Relaxed surfaces of CeNiGa (P-62m)

Miller indices refer to the conventional cell with roughly a = 6.8 Å, c = 3.9 Å. A slab's termination, or an adsorbate's site, needn't be the most stable one. Unless it was free, the lattice is the bulk crystal's, which may come from another functional.

A (11-21) slab (9 Ce, 9 Ga and 9 Ni atoms), relaxed in RPBE with the first 12 atoms held:
27
Lattice="8.0851 0 0 -1.0763 8.0132 0 0 0 22.2427" pbc="T T F"
Ga 1.321 1.51 6.627
Ni 2.913 3.33 6.876
Ce 6.308 7.212 7.145
Ga 5.415 4.062 7.233
Ga 3.305 5.907 7.233
Ce 4.355 1.06 7.612
Ce 0.471 4.457 7.612
Ni 7.09 1.903 7.885
Ni 0.942 7.281 7.885
Ga 3.316 3.791 9.179
Ni 5.031 5.752 9.244
Ce 1.28 1.463 9.67
Ga 6.329 0.235 9.899
Ga -0.61 6.304 9.899
Ce 6.3 3.323 10.256
Ce 2.455 6.686 10.256
Ni 4.049 1.542 10.578
Ni 0.99 4.219 10.578
Ni 6.993 7.995 11.786
Ga 5.257 6.01 11.905
Ce 3.232 3.695 12.261
Ga 2.376 0.582 12.582
Ga 0.261 2.432 12.582
Ni 6.11 3.7 12.812
Ni 2.854 6.548 12.812
Ce 5.551 0.81 12.919
Ce 0.063 5.609 12.919

A (11-21) slab (9 Ce, 9 Ga and 9 Ni atoms), relaxed in RPBE with the first 15 atoms held:
27
Lattice="8.0851 0 0 -1.0763 8.0132 0 0 0 22.2427" pbc="T T F"
Ce 5.552 0.828 6.794
Ce 0.082 5.613 6.794
Ni 6.125 3.717 6.857
Ni 2.869 6.566 6.857
Ga 2.377 0.601 7.113
Ga 0.279 2.436 7.113
Ce 3.23 3.693 7.485
Ga 5.265 6.02 7.785
Ni 7.008 8.012 7.914
Ni 4.043 1.541 9.179
Ni 0.989 4.212 9.179
Ce 6.311 3.341 9.393
Ce 2.471 6.7 9.393
Ga 6.37 0.238 9.807
Ga -0.612 6.345 9.807
Ce 1.284 1.468 10.04
Ga 3.344 3.823 10.45
Ni 5.054 5.779 10.466
Ni 7.095 1.905 11.844
Ni 0.943 7.285 11.844
Ce 4.36 1.073 12.109
Ce 0.483 4.464 12.109
Ga 5.416 4.077 12.482
Ga 3.32 5.91 12.482
Ce 6.319 7.224 12.59
Ni 2.924 3.343 12.769
Ga 1.332 1.523 13.08

A (11-21) slab with N added as an adsorbate (9 Ce, 9 Ga, 1 N and 9 Ni atoms), relaxed in RPBE with the first 12 atoms held:
28
Lattice="8.0851 0 0 -1.0763 8.0132 0 0 0 22.2427" pbc="T T F"
Ga 1.321 1.51 6.627
Ni 2.913 3.33 6.876
Ce 6.308 7.212 7.145
Ga 5.415 4.062 7.233
Ga 3.305 5.907 7.233
Ce 4.355 1.06 7.612
Ce 0.471 4.457 7.612
Ni 7.09 1.903 7.885
Ni 0.942 7.281 7.885
Ga 3.316 3.791 9.179
Ni 5.031 5.752 9.244
Ce 1.28 1.463 9.67
Ga 6.3 0.235 9.872
Ga -0.553 6.295 9.887
Ce 6.284 3.283 10.249
Ce 2.476 6.689 10.357
Ni 4.04 1.534 10.626
Ni 1.004 4.227 10.577
Ni 7.984 0.01 11.729
Ga 5.437 5.94 11.728
Ce 3.21 3.893 12.328
N 3.585 6.323 12.499
Ga 0.183 2.448 12.57
Ga 2.161 0.765 12.712
Ni 6.065 3.668 12.741
Ce 5.446 0.532 12.941
Ce -0.013 5.596 13.048
Ni 2.002 6.685 13.414

A (11-21) slab with N added as an adsorbate (9 Ce, 9 Ga, 1 N and 9 Ni atoms), relaxed in RPBE with the first 15 atoms held:
28
Lattice="8.0851 0 0 -1.0763 8.0132 0 0 0 22.2427" pbc="T T F"
Ce 5.552 0.828 6.794
Ce 0.082 5.613 6.794
Ni 6.125 3.717 6.857
Ni 2.869 6.566 6.857
Ga 2.377 0.601 7.113
Ga 0.279 2.436 7.113
Ce 3.23 3.693 7.485
Ga 5.265 6.02 7.785
Ni 7.008 8.012 7.914
Ni 4.043 1.541 9.179
Ni 0.989 4.212 9.179
Ce 6.311 3.341 9.393
Ce 2.471 6.7 9.393
Ga 6.37 0.238 9.807
Ga -0.612 6.345 9.807
Ce 1.254 1.564 9.987
Ga 3.404 3.774 10.464
Ni 5.128 5.737 10.476
Ni 7.083 1.953 11.823
N 2.114 6.585 11.807
Ni 0.548 7.625 11.798
Ce 4.255 0.818 12.119
Ce 0.78 4.719 12.138
Ga 5.592 3.902 12.442
Ce 6.292 7.348 12.649
Ga 3.726 5.748 12.704
Ni 3.09 3.304 12.811
Ga 1.274 1.736 13.046

A (11-21) slab with N added as an adsorbate (9 Ce, 9 Ga, 1 N and 9 Ni atoms), relaxed in RPBE with the first 12 atoms held:
28
Lattice="8.0851 0 0 -1.0763 8.0132 0 0 0 22.2427" pbc="T T F"
Ga 1.321 1.51 6.627
Ni 2.913 3.33 6.876
Ce 6.308 7.212 7.145
Ga 5.415 4.062 7.233
Ga 3.305 5.907 7.233
Ce 4.355 1.06 7.612
Ce 0.471 4.457 7.612
Ni 7.09 1.903 7.885
Ni 0.942 7.281 7.885
Ga 3.316 3.791 9.179
Ni 5.031 5.752 9.244
Ce 1.28 1.463 9.67
Ga 6.316 0.249 9.942
Ga -0.601 6.288 9.872
Ce 6.285 3.339 10.275
Ce 2.453 6.688 10.254
Ni 4.056 1.565 10.606
Ni 0.968 4.203 10.576
Ni -1.006 7.932 11.737
Ga 5.243 6.047 11.849
Ce 3.25 3.712 12.234
Ga 2.458 0.565 12.583
Ga 0.387 2.311 12.641
Ni 2.838 6.514 12.784
Ni 6.022 3.935 12.886
Ce 0.039 5.634 12.921
Ce 5.687 0.786 13.122
N 6.753 2.482 13.701
